Relaxed crystal structures

RbNdSe2 (R-3m), relaxed in PBE:
{"group": "R-3m", "cell": {"a": 4.378, "c": 24.068}, "sites": [["Rb", "3a", 0, 0, 0], ["Nd", "3b", 0, 0, 0.5], ["Se", "6c", 0, 0, 0.2337]]}

Cs2HgSe (Fm-3m), relaxed in PBE:
{"group": "Fm-3m", "cell": {"a": 8.761}, "sites": [["Cs", "8c", 0.25, 0.25, 0.25], ["Hg", "4a", 0, 0, 0], ["Se", "4b", 0.5, 0.5, 0.5]]}

RbCeTe2 (R-3m), relaxed in PBE:
{"group": "R-3m", "cell": {"a": 4.713, "c": 25.586}, "sites": [["Rb", "3a", 0, 0, 0], ["Ce", "3b", 0, 0, 0.5], ["Te", "6c", 0, 0, 0.2347]]}
